Relaxed point defects in ScVO4 (I41/a)

Each is one defect in a periodic cell, named by the atoms that it adds and removes. Nearby atoms may have rearranged, and its site needn't be the most stable one. Unless it was free, the lattice is the bulk crystal's, which may come from another functional.

One O vacancy (O63Sc16V16, charge +2), loosely relaxed in HSE06:
95
Lattice="-9.7023 0 0 0 -9.7023 0 -4.8512 -4.8512 10.6206" pbc="T T T"
O -1.202 -6.817 0.376
O -3.729 -5.261 0.424
O -3.674 -0.408 0.413
O -6.045 -6.83 0.454
O -8.567 -5.301 0.471
O -6.016 -1.958 0.486
O -1.184 -1.989 0.472
O -8.671 -0.401 0.551
Sc -9.789 -8.384 1.198
Sc -4.847 -8.481 1.283
V -2.473 -6.058 1.273
Sc -9.72 -3.67 1.303
Sc -4.887 -3.611 1.296
V -7.365 -1.232 1.329
V -2.428 -1.193 1.331
V -7.312 -6.103 1.351
O -3.194 -7.349 2.148
O -1.567 -9.647 2.171
O -8.071 -7.41 2.205
O -6.521 -4.817 2.189
O -1.672 -4.846 2.174
O -8.102 -2.514 2.177
O -3.214 -2.476 2.184
O -6.778 -9.736 2.379
O -4.084 -9.673 3.044
O -10.443 -7.38 3.092
O -5.614 -7.369 3.083
O -8.924 -4.837 3.123
O -4.109 -4.841 3.059
O -5.608 -2.499 3.132
O -10.546 -2.617 3.168
Sc -2.381 -8.5 3.917
Sc -2.555 -3.771 3.918
Sc -7.215 -3.657 3.919
V -4.79 -10.939 3.974
V -9.701 -6.091 3.987
V -4.853 -6.1 3.969
Sc -7.152 -8.425 4.075
V -10.015 -11.533 4.545
O -10.824 -10.075 4.749
O -3.489 -11.687 4.833
O -8.335 -11.646 4.759
O -3.562 -6.847 4.817
O -10.959 -5.277 4.841
O -6.099 -5.302 4.834
O -5.989 -10.118 4.9
O -8.408 -6.822 4.867
O -8.368 -9.243 5.701
O -10.93 -7.696 5.74
O -3.492 -9.264 5.76
O -6.06 -7.683 5.752
O -8.398 -4.407 5.778
O -3.57 -4.415 5.764
O -6.082 -2.865 5.753
O -10.775 -2.805 5.812
Sc -7.198 -10.847 6.607
V -9.661 -8.487 6.588
V -4.781 -8.493 6.606
Sc -12.116 -6.076 6.618
Sc -7.235 -6.099 6.644
V -4.842 -3.638 6.641
Sc -12.169 -10.891 6.729
V -9.485 -3.755 6.869
O -10.459 -9.762 7.449
O -4.073 -12.059 7.507
O -8.858 -12.007 7.516
O -5.591 -9.709 7.505
O -8.922 -7.229 7.491
O -4.065 -7.222 7.494
O -5.645 -4.892 7.504
O -10.534 -4.926 7.56
O -8.2 -4.742 8.279
O -11.319 -12.092 8.422
O -6.493 -12.028 8.401
O -12.896 -9.746 8.422
O -8.038 -9.711 8.388
O -11.36 -7.217 8.418
O -6.523 -7.153 8.431
O -12.923 -4.895 8.455
V -7.304 -13.269 9.248
V -12.136 -13.329 9.305
Sc -9.713 -10.854 9.279
Sc -4.854 -10.869 9.283
V -12.136 -8.46 9.296
V -7.293 -8.45 9.279
Sc -9.747 -6.076 9.342
Sc -4.868 -6.047 9.304
O -6.083 -14.105 10.099
O -13.419 -12.54 10.133
O -8.57 -12.521 10.141
O -6.026 -9.232 10.146
O -8.575 -7.697 10.147
O -10.918 -14.12 10.243
O -10.873 -9.237 10.151
O -13.398 -7.675 10.172

One O vacancy (O63Sc16V16, charge +1, atomic moments summing to 0.9 μB), loosely relaxed in HSE06:
95
Lattice="-9.7023 0 0 0 -9.7023 0 -4.8512 -4.8512 10.6206" pbc="T T T"
O -1.176 -6.834 0.359
O -3.754 -5.292 0.444
O -6.038 -6.837 0.473
O -8.577 -5.325 0.467
O -6.02 -1.967 0.499
O -1.191 -2.015 0.468
O -8.562 -0.36 0.522
O -3.544 -0.414 0.532
Sc -9.742 -8.364 1.187
Sc -4.831 -8.485 1.331
V -7.302 -6.075 1.35
V -2.473 -6.106 1.255
Sc -9.754 -3.691 1.321
Sc -4.89 -3.642 1.309
V -7.301 -1.182 1.35
V -2.363 -1.249 1.433
O -3.13 -7.418 2.149
O -8.042 -7.397 2.225
O -1.685 -4.922 2.176
O -6.552 -4.764 2.175
O -3.233 -2.528 2.176
O -8.224 -2.328 2.248
O -1.236 -9.832 2.333
O -6.632 -9.639 2.326
O -3.98 -9.704 3.065
O -10.405 -7.423 3.116
O -5.558 -7.293 3.115
O -8.934 -4.831 3.086
O -4.105 -4.835 3.108
O -10.599 -2.721 3.114
O -5.684 -2.456 3.1
V -9.841 -11.038 3.857
V -4.843 -10.925 3.961
Sc -2.367 -8.517 4.007
V -9.689 -6.091 3.973
Sc -2.466 -3.722 3.999
Sc -7.321 -3.606 3.991
Sc -7.108 -8.338 4.088
V -4.83 -6.044 4.061
O -8.443 -11.61 4.736
O -3.623 -11.733 4.84
O -10.991 -10.176 4.839
O -10.962 -5.332 4.837
O -6.028 -10.069 4.871
O -3.535 -6.862 4.862
O -8.392 -6.783 4.866
O -6.138 -5.243 4.862
O -8.432 -9.226 5.63
O -3.543 -9.272 5.779
O -10.935 -7.723 5.768
O -6.058 -7.629 5.768
O -3.619 -4.466 5.761
O -8.467 -4.36 5.761
O -11.01 -2.905 5.795
O -6.153 -2.83 5.752
Sc -12.107 -10.922 6.623
Sc -7.313 -10.902 6.579
V -9.669 -8.499 6.614
V -4.811 -8.492 6.633
V -4.874 -3.619 6.607
Sc -12.109 -6.076 6.656
Sc -7.279 -6.008 6.652
V -9.729 -3.63 6.665
O -4.08 -12.077 7.476
O -8.94 -12.035 7.479
O -10.47 -9.761 7.478
O -5.634 -9.724 7.491
O -8.908 -7.227 7.488
O -4.055 -7.239 7.535
O -10.478 -4.93 7.531
O -5.624 -4.869 7.516
O -11.336 -12.105 8.426
O -6.521 -12.062 8.392
O -12.908 -9.757 8.422
O -8.064 -9.721 8.361
O -11.341 -7.22 8.433
O -6.503 -7.176 8.432
O -8.065 -4.877 8.429
O -12.886 -4.916 8.468
Sc -4.865 -10.894 9.247
V -12.103 -13.352 9.321
V -7.273 -13.317 9.288
Sc -9.708 -10.892 9.266
V -12.147 -8.478 9.291
V -7.299 -8.459 9.26
Sc -9.707 -6.071 9.289
Sc -4.857 -6.053 9.304
O -13.39 -12.538 10.125
O -6.052 -9.254 10.146
O -8.578 -7.711 10.132
O -10.835 -14.129 10.226
O -5.998 -14.108 10.152
O -8.552 -12.548 10.159
O -10.887 -9.255 10.15
O -13.393 -7.696 10.2

One O vacancy (O63Sc16V16), loosely relaxed in HSE06:
95
Lattice="-9.7023 0 0 0 -9.7023 0 -4.8512 -4.8512 10.6206" pbc="T T T"
O -1.167 -6.846 0.381
O -3.754 -5.29 0.441
O -1.206 -2.003 0.429
O -6.041 -6.835 0.47
O -8.573 -5.324 0.47
O -6.041 -1.963 0.504
O -8.558 -0.39 0.546
O -3.578 -0.42 0.515
Sc -9.741 -8.404 1.239
Sc -4.841 -8.493 1.34
V -2.47 -6.104 1.256
Sc -9.775 -3.654 1.349
Sc -4.898 -3.641 1.321
V -7.307 -6.079 1.354
V -7.301 -1.193 1.387
V -2.38 -1.248 1.411
O -8.049 -7.405 2.221
O -3.152 -7.395 2.151
O -1.688 -4.909 2.172
O -6.545 -4.778 2.183
O -3.264 -2.525 2.171
O -1.361 -9.779 2.289
O -6.566 -9.623 2.296
O -8.187 -2.391 2.256
O -10.584 -2.654 3.039
O -3.997 -9.687 3.072
O -10.421 -7.399 3.116
O -5.578 -7.301 3.117
O -8.934 -4.84 3.096
O -4.101 -4.823 3.113
O -5.688 -2.46 3.104
V -9.747 -10.965 3.873
V -4.837 -10.924 3.954
Sc -2.352 -8.538 4.005
V -9.694 -6.09 3.984
V -4.831 -6.046 4.044
Sc -2.413 -3.664 3.955
Sc -7.32 -3.601 4.006
Sc -7.155 -8.4 4.055
O -3.603 -11.714 4.832
O -8.378 -11.633 4.78
O -10.973 -10.124 4.843
O -10.963 -5.309 4.838
O -6.028 -10.088 4.867
O -3.547 -6.856 4.861
O -8.399 -6.809 4.868
O -6.131 -5.26 4.868
O -8.426 -9.242 5.669
O -3.55 -9.267 5.778
O -10.942 -7.697 5.775
O -6.081 -7.665 5.763
O -8.459 -4.383 5.766
O -3.601 -4.445 5.768
O -10.999 -2.894 5.787
O -6.125 -2.846 5.763
Sc -12.087 -10.901 6.596
Sc -7.311 -10.926 6.567
V -9.676 -8.496 6.611
V -4.826 -8.497 6.633
Sc -12.117 -6.066 6.643
Sc -7.275 -6.027 6.641
V -4.852 -3.628 6.625
V -9.725 -3.631 6.655
O -4.067 -12.073 7.486
O -8.939 -12.049 7.49
O -10.468 -9.752 7.49
O -5.63 -9.737 7.494
O -8.917 -7.228 7.49
O -4.066 -7.236 7.525
O -10.482 -4.922 7.525
O -5.619 -4.887 7.518
O -11.338 -12.09 8.423
O -6.514 -12.069 8.397
O -12.906 -9.753 8.424
O -8.062 -9.735 8.377
O -11.35 -7.211 8.437
O -6.507 -7.198 8.418
O -8.06 -4.887 8.431
O -12.891 -4.916 8.465
V -12.105 -13.345 9.31
V -7.27 -13.326 9.29
Sc -9.712 -10.894 9.277
Sc -4.857 -10.902 9.259
V -12.153 -8.474 9.293
V -7.303 -8.469 9.268
Sc -9.711 -6.066 9.287
Sc -4.867 -6.063 9.293
O -5.989 -14.109 10.147
O -13.389 -12.556 10.137
O -6.054 -9.265 10.149
O -8.589 -7.713 10.128
O -10.833 -14.119 10.2
O -8.544 -12.55 10.16
O -10.89 -9.247 10.158
O -13.41 -7.703 10.186

One interstitial V atom (O64Sc16V17, charge +5), loosely relaxed in HSE06:
97
Lattice="-9.7023 0 0 0 -9.7023 0 -4.8512 -4.8512 10.6206" pbc="T T T"
V -2.428 -3.659 0.305
O -8.54 -5.296 0.445
O -6.012 -2.011 0.443
O -5.965 -6.865 0.47
O -1.204 -6.845 0.457
O -3.653 -0.465 0.459
O -8.595 -0.443 0.47
O -3.531 -5.199 0.586
O -1.319 -2.106 0.58
Sc -9.659 -8.509 1.326
Sc -4.898 -8.502 1.326
V -7.286 -6.118 1.298
V -7.268 -1.188 1.293
Sc -5.076 -3.675 1.388
Sc -9.483 -3.628 1.386
V -2.317 -6.208 1.512
V -2.529 -1.103 1.503
O -1.608 -4.618 2.022
O -3.242 -2.693 2.015
O -6.488 -9.677 2.196
O -8.076 -7.328 2.199
O -6.551 -4.868 2.238
O -8.003 -2.435 2.236
O -1.597 -9.589 2.264
O -3.259 -7.423 2.264
O -3.924 -9.884 2.967
O -10.64 -7.124 2.964
O -8.954 -4.743 3.149
O -5.599 -2.557 3.149
O -8.908 -9.589 3.154
O -5.655 -7.414 3.15
O -4.021 -4.938 3.161
O -10.534 -2.369 3.159
V -4.818 -10.985 3.982
V -9.65 -10.893 4.005
Sc -7.28 -8.503 3.998
Sc -2.429 -8.506 3.992
V -4.911 -6.114 4.004
V -9.738 -6.02 3.975
Sc -2.427 -3.653 3.985
Sc -7.278 -3.649 3.991
O -8.374 -11.675 4.833
O -3.516 -11.73 4.833
O -5.999 -10.099 4.825
O -8.562 -6.901 4.824
O -11.038 -5.28 4.83
O -6.183 -5.327 4.834
O -10.753 -9.999 5.021
O -3.811 -7.015 5.019
O -3.513 -9.337 5.72
O -11.046 -7.676 5.72
O -8.491 -4.373 5.747
O -6.063 -2.925 5.744
O -3.599 -4.45 5.786
O -10.955 -2.862 5.786
O -8.244 -9.318 5.965
O -6.317 -7.685 5.962
V -9.832 -8.611 6.481
V -4.727 -8.394 6.473
Sc -7.254 -11.15 6.594
Sc -7.303 -5.856 6.594
Sc -12.135 -10.977 6.658
Sc -12.123 -6.035 6.658
V -4.813 -3.662 6.683
V -9.742 -3.643 6.689
O -5.734 -9.607 7.398
O -8.823 -7.397 7.401
O -8.921 -12.089 7.54
O -4.07 -12.042 7.512
O -10.47 -9.733 7.528
O -4.086 -7.28 7.526
O -10.485 -4.973 7.51
O -5.635 -4.914 7.538
V -7.277 -8.504 7.68
O -11.324 -12.113 8.424
O -6.469 -12.094 8.429
O -12.928 -9.743 8.407
O -11.327 -7.273 8.401
O -12.933 -4.904 8.426
O -8.088 -4.911 8.428
O -8.001 -9.789 8.476
O -6.554 -7.216 8.472
V -12.131 -13.357 9.304
V -7.279 -13.354 9.299
Sc -9.688 -10.977 9.326
Sc -4.807 -10.914 9.278
V -12.128 -8.506 9.303
Sc -9.748 -6.096 9.276
Sc -4.871 -6.034 9.327
O -5.987 -9.226 10.133
O -8.561 -7.782 10.129
O -10.881 -14.163 10.18
O -6.044 -14.154 10.2
O -8.515 -12.557 10.199
O -13.38 -12.549 10.178
O -10.868 -9.314 10.177
O -13.385 -7.694 10.175

One interstitial V atom (O64Sc16V17, charge +4, atomic moments summing to 0.9 μB), loosely relaxed in HSE06:
97
Lattice="-9.7023 0 0 0 -9.7023 0 -4.8512 -4.8512 10.6206" pbc="T T T"
O -6.016 -6.872 0.446
O -8.538 -0.432 0.447
O -1.223 -6.834 0.453
O -8.616 -5.283 0.461
V -2.428 -3.656 0.539
O -5.936 -2.02 0.461
O -3.628 -0.47 0.453
O -3.516 -5.19 0.664
O -1.331 -2.112 0.66
Sc -9.646 -8.536 1.289
Sc -4.905 -8.471 1.29
V -7.341 -6.121 1.275
V -7.212 -1.182 1.275
Sc -9.419 -3.556 1.45
Sc -5.137 -3.744 1.452
V -2.294 -6.247 1.565
V -2.548 -1.057 1.557
O -1.571 -4.588 2.03
O -3.277 -2.713 2.025
O -6.461 -9.668 2.2
O -1.608 -9.522 2.224
O -3.242 -7.482 2.223
O -8.094 -7.337 2.2
O -6.618 -4.896 2.245
O -7.936 -2.406 2.245
O -3.898 -9.946 2.98
O -10.658 -7.051 2.983
O -8.946 -9.608 3.125
O -5.607 -7.396 3.124
O -4.043 -4.934 3.142
O -10.511 -2.364 3.142
O -8.952 -4.716 3.177
O -5.599 -2.584 3.176
V -4.863 -10.993 4.011
V -9.697 -10.865 4.04
Sc -7.276 -8.502 3.983
V -4.856 -6.137 4.038
V -9.688 -6.007 4.014
Sc -2.427 -8.502 4.065
Sc -7.275 -3.65 4.093
Sc -2.424 -3.649 4.053
O -6.091 -10.138 4.82
O -8.463 -6.867 4.821
O -3.584 -11.754 4.871
O -8.452 -11.719 4.881
O -10.998 -10.111 4.893
O -3.554 -6.889 4.892
O -6.098 -5.285 4.881
O -10.966 -5.245 4.876
O -8.464 -9.322 5.736
O -3.651 -9.307 5.742
O -10.906 -7.697 5.742
O -6.092 -7.684 5.738
O -8.428 -4.46 5.76
O -3.565 -4.429 5.779
O -10.988 -2.87 5.779
O -6.125 -2.844 5.761
Sc -7.338 -11.007 6.633
Sc -12.144 -10.939 6.626
V -9.718 -8.57 6.62
V -4.836 -8.434 6.622
Sc -12.111 -6.065 6.626
Sc -7.213 -5.998 6.634
V -9.73 -3.704 6.61
V -4.824 -3.599 6.613
O -8.96 -12.198 7.519
O -4.1 -12.01 7.501
O -10.529 -9.799 7.489
O -4.022 -7.207 7.49
O -10.452 -4.994 7.501
O -5.592 -4.809 7.522
O -5.82 -9.587 7.55
O -8.733 -7.421 7.55
O -11.382 -12.126 8.418
O -6.501 -12.077 8.445
O -8.168 -9.981 8.369
O -12.96 -9.725 8.407
O -11.294 -7.28 8.407
O -6.385 -7.026 8.367
O -12.873 -4.881 8.42
O -8.051 -4.93 8.445
V -7.276 -8.504 8.618
Sc -9.755 -11.019 9.236
Sc -4.831 -10.925 9.227
Sc -9.721 -6.079 9.227
Sc -4.8 -5.988 9.238
V -12.127 -13.354 9.334
V -7.277 -13.354 9.3
V -12.126 -8.503 9.292
O -6.103 -9.168 10.056
O -8.449 -7.834 10.056
O -10.853 -14.175 10.183
O -6.01 -14.144 10.184
O -8.543 -12.563 10.182
O -13.402 -12.532 10.182
O -10.891 -9.317 10.191
O -13.359 -7.687 10.192

One interstitial V atom (O64Sc16V17, charge +3, atomic moments summing to 1.9 μB), loosely relaxed in HSE06:
97
Lattice="-9.7023 0 0 0 -9.7023 0 -4.8512 -4.8512 10.6206" pbc="T T T"
O -6.027 -6.867 0.437
O -8.557 -0.407 0.443
O -1.227 -6.822 0.451
O -8.625 -5.256 0.456
O -5.954 -2.006 0.453
O -3.65 -0.448 0.457
O -3.555 -5.221 0.647
V -2.403 -3.713 0.579
O -1.282 -2.033 0.588
Sc -9.667 -8.506 1.288
Sc -4.9 -8.477 1.286
V -7.341 -6.097 1.259
V -7.228 -1.157 1.259
Sc -5.123 -3.707 1.406
Sc -9.429 -3.527 1.441
V -2.492 -1.083 1.474
V -2.315 -6.228 1.551
O -3.242 -2.684 2.02
O -1.551 -4.629 2.075
O -6.486 -9.642 2.184
O -1.619 -9.533 2.214
O -3.248 -7.479 2.22
O -8.099 -7.306 2.191
O -6.599 -4.869 2.217
O -7.944 -2.386 2.233
O -3.95 -9.891 3
O -10.654 -7.078 2.985
O -8.953 -9.593 3.115
O -5.615 -7.372 3.11
O -4.037 -4.912 3.14
O -5.592 -2.561 3.148
O -10.502 -2.366 3.122
O -8.928 -4.701 3.166
V -4.864 -10.968 4.003
V -9.7 -10.856 4.023
Sc -7.277 -8.485 3.969
Sc -2.446 -8.502 4.037
V -4.852 -6.122 4.024
V -9.686 -5.999 3.98
Sc -2.42 -3.638 4.045
Sc -7.264 -3.63 4.075
O -6.118 -10.127 4.801
O -8.468 -6.85 4.806
O -8.454 -11.704 4.865
O -3.581 -11.744 4.859
O -11.008 -10.11 4.873
O -3.555 -6.875 4.881
O -6.095 -5.267 4.866
O -10.951 -5.243 4.864
O -8.483 -9.308 5.712
O -3.657 -9.298 5.74
O -10.921 -7.699 5.74
O -6.092 -7.674 5.712
O -6.117 -2.826 5.747
O -8.419 -4.44 5.753
O -3.555 -4.421 5.78
O -10.985 -2.863 5.771
Sc -7.331 -10.979 6.617
Sc -12.153 -10.935 6.617
V -9.731 -8.562 6.611
V -4.85 -8.428 6.621
Sc -12.109 -6.058 6.633
Sc -7.213 -5.993 6.617
V -9.726 -3.697 6.608
V -4.82 -3.588 6.604
O -8.958 -12.184 7.512
O -4.103 -12.004 7.496
O -10.544 -9.796 7.477
O -5.796 -9.602 7.519
O -8.752 -7.389 7.516
O -4.012 -7.201 7.487
O -10.448 -4.983 7.496
O -5.596 -4.793 7.512
O -8.175 -9.952 8.316
O -6.382 -7.03 8.307
O -11.382 -12.118 8.417
O -6.51 -12.049 8.434
O -12.964 -9.717 8.403
O -11.288 -7.273 8.404
O -12.886 -4.873 8.426
O -8.046 -4.921 8.434
V -7.375 -8.436 8.661
Sc -9.751 -10.997 9.232
Sc -4.86 -10.884 9.224
Sc -4.831 -5.999 9.237
V -12.137 -13.342 9.335
V -7.286 -13.333 9.282
V -12.135 -8.488 9.281
Sc -9.683 -6.099 9.261
O -6.111 -9.154 10.017
O -8.496 -7.792 10.016
O -10.869 -14.17 10.186
O -6.022 -14.109 10.171
O -8.556 -12.556 10.168
O -13.409 -12.509 10.179
O -10.911 -9.315 10.18
O -13.359 -7.666 10.186

One interstitial V atom (O64Sc16V17, charge +2, atomic moments summing to 0.9 μB), loosely relaxed in HSE06:
97
Lattice="-9.7023 0 0 0 -9.7023 0 -4.8512 -4.8512 10.6206" pbc="T T T"
O -6.016 -6.855 0.446
O -5.987 -1.991 0.449
O -8.57 -0.423 0.448
O -1.209 -6.837 0.461
O -8.588 -5.272 0.46
O -3.665 -0.448 0.456
O -3.576 -5.244 0.642
V -2.426 -3.725 0.622
O -1.293 -2.039 0.582
Sc -9.672 -8.51 1.287
Sc -4.885 -8.471 1.293
V -7.316 -6.099 1.284
V -7.253 -1.161 1.28
Sc -5.118 -3.676 1.377
Sc -9.462 -3.567 1.404
V -2.3 -6.209 1.544
V -2.497 -1.099 1.465
O -1.526 -4.669 2.123
O -3.247 -2.656 2.075
O -6.495 -9.637 2.183
O -1.619 -9.55 2.211
O -3.253 -7.464 2.225
O -8.094 -7.319 2.193
O -6.569 -4.854 2.22
O -7.973 -2.411 2.224
O -3.97 -9.858 3.009
O -10.639 -7.117 2.998
O -8.949 -9.606 3.108
O -5.626 -7.362 3.107
O -4.034 -4.89 3.143
O -5.613 -2.54 3.137
O -10.497 -2.384 3.125
O -8.907 -4.722 3.157
V -4.865 -10.96 3.998
V -9.702 -10.865 4.018
Sc -7.28 -8.485 3.969
Sc -2.446 -8.497 4.022
V -4.85 -6.108 4.013
V -9.69 -6.006 3.976
Sc -2.421 -3.632 4.044
Sc -7.265 -3.63 4.065
O -6.116 -10.122 4.8
O -8.471 -6.852 4.805
O -8.451 -11.703 4.864
O -3.586 -11.735 4.86
O -11.003 -10.114 4.867
O -3.563 -6.867 4.876
O -6.094 -5.268 4.865
O -10.948 -5.243 4.863
O -8.477 -9.302 5.705
O -3.65 -9.291 5.734
O -10.926 -7.696 5.74
O -6.102 -7.677 5.711
O -6.119 -2.822 5.747
O -8.417 -4.441 5.754
O -3.554 -4.415 5.78
O -10.984 -2.857 5.769
Sc -7.336 -10.958 6.629
Sc -12.147 -10.924 6.625
V -9.717 -8.545 6.611
V -4.855 -8.433 6.611
Sc -12.111 -6.059 6.634
Sc -7.217 -6.012 6.629
V -9.722 -3.692 6.606
V -4.823 -3.585 6.604
O -8.955 -12.175 7.507
O -4.098 -12.008 7.494
O -10.54 -9.778 7.477
O -5.781 -9.615 7.499
O -8.769 -7.37 7.505
O -4.018 -7.206 7.481
O -10.454 -4.969 7.491
O -5.599 -4.798 7.505
O -8.168 -9.942 8.321
O -6.392 -7.029 8.319
O -11.374 -12.095 8.417
O -6.508 -12.056 8.431
O -12.96 -9.719 8.398
O -11.301 -7.261 8.402
O -12.887 -4.882 8.419
O -8.049 -4.917 8.427
V -7.318 -8.464 8.779
Sc -9.728 -10.968 9.236
Sc -4.879 -10.859 9.245
Sc -4.839 -6.008 9.229
V -12.133 -13.338 9.317
V -7.286 -13.336 9.279
V -12.139 -8.485 9.271
Sc -9.667 -6.122 9.261
O -6.05 -9.213 9.982
O -8.549 -7.776 9.997
O -10.872 -14.149 10.174
O -6.022 -14.116 10.167
O -8.555 -12.56 10.16
O -13.405 -12.529 10.173
O -10.913 -9.303 10.174
O -13.369 -7.674 10.174

One interstitial V atom (O64Sc16V17, charge +1, atomic moments summing to 1.9 μB), relaxed in HSE06:
97
Lattice="-9.7023 0 0 0 -9.7023 0 -4.8512 -4.8512 10.6206" pbc="T T T"
O -1.106 -6.853 0.451
O -6.003 -6.845 0.477
O -8.557 -5.268 0.479
O -5.995 -1.982 0.461
O -8.567 -0.426 0.461
O -3.668 -0.43 0.463
O -3.629 -5.187 0.611
V -2.442 -3.721 0.593
O -1.293 -2.028 0.573
Sc -9.706 -8.452 1.269
Sc -4.88 -8.474 1.323
V -7.302 -6.095 1.315
V -7.266 -1.168 1.298
Sc -5.104 -3.687 1.369
Sc -9.484 -3.593 1.424
V -2.494 -1.1 1.461
V -2.322 -6.227 1.594
O -1.525 -4.63 2.108
O -3.256 -2.646 2.061
O -6.501 -9.638 2.196
O -1.626 -9.556 2.218
O -8.093 -7.319 2.205
O -6.553 -4.847 2.248
O -7.981 -2.425 2.241
O -3.307 -7.496 2.277
O -3.981 -9.879 3.03
O -10.61 -7.166 3.024
O -8.951 -9.616 3.129
O -5.661 -7.359 3.135
O -4.009 -4.904 3.144
O -5.607 -2.543 3.149
O -10.502 -2.376 3.135
O -8.901 -4.739 3.164
V -4.866 -10.974 4.023
V -9.704 -10.863 4.036
Sc -7.289 -8.493 3.98
Sc -2.46 -8.5 4.017
V -4.842 -6.117 4.016
V -9.688 -6.03 3.978
Sc -2.399 -3.645 4.016
Sc -7.262 -3.633 4.067
O -6.125 -10.124 4.817
O -8.458 -6.852 4.821
O -3.577 -11.751 4.869
O -8.451 -11.711 4.877
O -11.008 -10.112 4.883
O -3.573 -6.876 4.9
O -10.947 -5.258 4.856
O -6.073 -5.265 4.874
O -8.486 -9.308 5.716
O -3.654 -9.308 5.746
O -6.104 -7.678 5.732
O -6.107 -2.819 5.745
O -10.931 -7.694 5.752
O -8.406 -4.438 5.768
O -3.538 -4.422 5.782
O -10.975 -2.861 5.773
Sc -7.33 -10.954 6.633
Sc -12.143 -10.929 6.647
V -9.72 -8.537 6.624
V -4.856 -8.445 6.626
Sc -12.11 -6.06 6.647
Sc -7.212 -6.01 6.639
V -9.709 -3.677 6.617
V -4.811 -3.591 6.601
O -8.953 -12.155 7.516
O -4.089 -12.031 7.51
O -10.539 -9.765 7.498
O -5.779 -9.621 7.507
O -8.772 -7.351 7.497
O -4.017 -7.219 7.498
O -10.453 -4.955 7.497
O -5.585 -4.805 7.499
O -8.158 -9.928 8.326
O -6.393 -7.018 8.334
O -11.35 -12.077 8.429
O -6.513 -12.069 8.417
O -12.971 -9.73 8.418
O -11.302 -7.259 8.408
O -12.876 -4.897 8.424
O -8.047 -4.892 8.444
V -7.312 -8.452 8.793
Sc -4.83 -6.01 9.25
V -12.109 -13.337 9.304
V -7.278 -13.322 9.308
Sc -9.697 -10.929 9.295
Sc -4.92 -10.906 9.33
V -12.153 -8.488 9.273
Sc -9.671 -6.106 9.274
O -6.037 -9.199 9.989
O -8.563 -7.741 9.979
O -10.856 -14.135 10.175
O -6.008 -14.134 10.161
O -13.362 -12.541 10.175
O -8.54 -12.535 10.188
O -10.924 -9.294 10.182
O -13.374 -7.675 10.184

One interstitial V atom (O64Sc16V17, atomic moments summing to 2.8 μB), relaxed in HSE06:
97
Lattice="-9.7023 0 0 0 -9.7023 0 -4.8512 -4.8512 10.6206" pbc="T T T"
O -3.752 -0.416 0.447
O -6.023 -6.857 0.477
O -1.123 -6.878 0.457
O -8.544 -5.281 0.487
O -5.996 -2.002 0.465
O -8.578 -0.44 0.479
O -3.615 -5.193 0.599
V -2.41 -3.727 0.582
O -1.181 -2.11 0.552
Sc -9.723 -8.466 1.294
Sc -4.859 -8.522 1.294
V -7.297 -6.095 1.335
V -7.26 -1.173 1.296
Sc -5.062 -3.681 1.365
Sc -9.484 -3.558 1.407
V -2.466 -1.094 1.468
V -2.324 -6.224 1.605
O -3.242 -2.694 2.04
O -1.497 -4.639 2.101
O -6.499 -9.644 2.193
O -8.107 -7.318 2.222
O -7.967 -2.424 2.25
O -1.58 -9.513 2.251
O -3.318 -7.492 2.273
O -6.525 -4.84 2.251
O -10.62 -7.141 3.029
O -4.002 -9.856 3.056
O -5.669 -7.363 3.138
O -3.978 -4.927 3.145
O -10.502 -2.372 3.138
O -8.924 -9.623 3.154
O -8.886 -4.734 3.171
O -5.586 -2.541 3.151
V -4.861 -10.969 4.035
V -9.703 -10.862 4.045
Sc -7.283 -8.498 3.979
Sc -2.44 -8.518 3.985
V -4.831 -6.133 4.01
V -9.674 -6.021 3.979
Sc -2.401 -3.642 3.988
Sc -7.247 -3.636 4.058
O -6.148 -10.139 4.817
O -8.455 -6.86 4.828
O -3.564 -11.76 4.864
O -8.453 -11.727 4.878
O -11.009 -10.122 4.897
O -3.573 -6.896 4.902
O -10.93 -5.252 4.859
O -6.053 -5.271 4.874
O -8.499 -9.323 5.724
O -3.663 -9.335 5.741
O -6.104 -7.694 5.731
O -6.1 -2.832 5.744
O -10.934 -7.7 5.755
O -8.397 -4.451 5.764
O -3.53 -4.437 5.787
O -10.977 -2.869 5.768
Sc -7.335 -10.977 6.629
V -9.726 -8.54 6.634
V -4.857 -8.469 6.624
Sc -7.212 -6.027 6.634
V -9.712 -3.693 6.606
V -4.814 -3.627 6.605
Sc -12.147 -10.949 6.651
Sc -12.112 -6.076 6.661
O -8.964 -12.17 7.504
O -4.094 -12.061 7.512
O -10.551 -9.773 7.504
O -5.778 -9.661 7.485
O -8.771 -7.36 7.495
O -4.011 -7.256 7.503
O -10.456 -4.958 7.5
O -5.589 -4.836 7.499
O -8.168 -9.953 8.315
O -6.391 -7.052 8.311
O -11.362 -12.092 8.428
O -6.521 -12.106 8.429
O -12.971 -9.756 8.416
O -11.285 -7.27 8.402
O -12.901 -4.931 8.432
O -8.04 -4.904 8.427
V -7.314 -8.484 8.786
V -12.143 -13.355 9.293
V -7.293 -13.349 9.326
Sc -9.71 -10.943 9.299
Sc -4.922 -10.937 9.337
V -12.131 -8.509 9.256
Sc -9.642 -6.083 9.333
Sc -4.869 -6.074 9.316
O -6.037 -9.253 9.957
O -8.542 -7.748 9.983
O -6.033 -14.173 10.183
O -10.907 -14.149 10.179
O -13.392 -12.564 10.168
O -8.568 -12.535 10.167
O -10.905 -9.303 10.171
O -13.337 -7.696 10.18
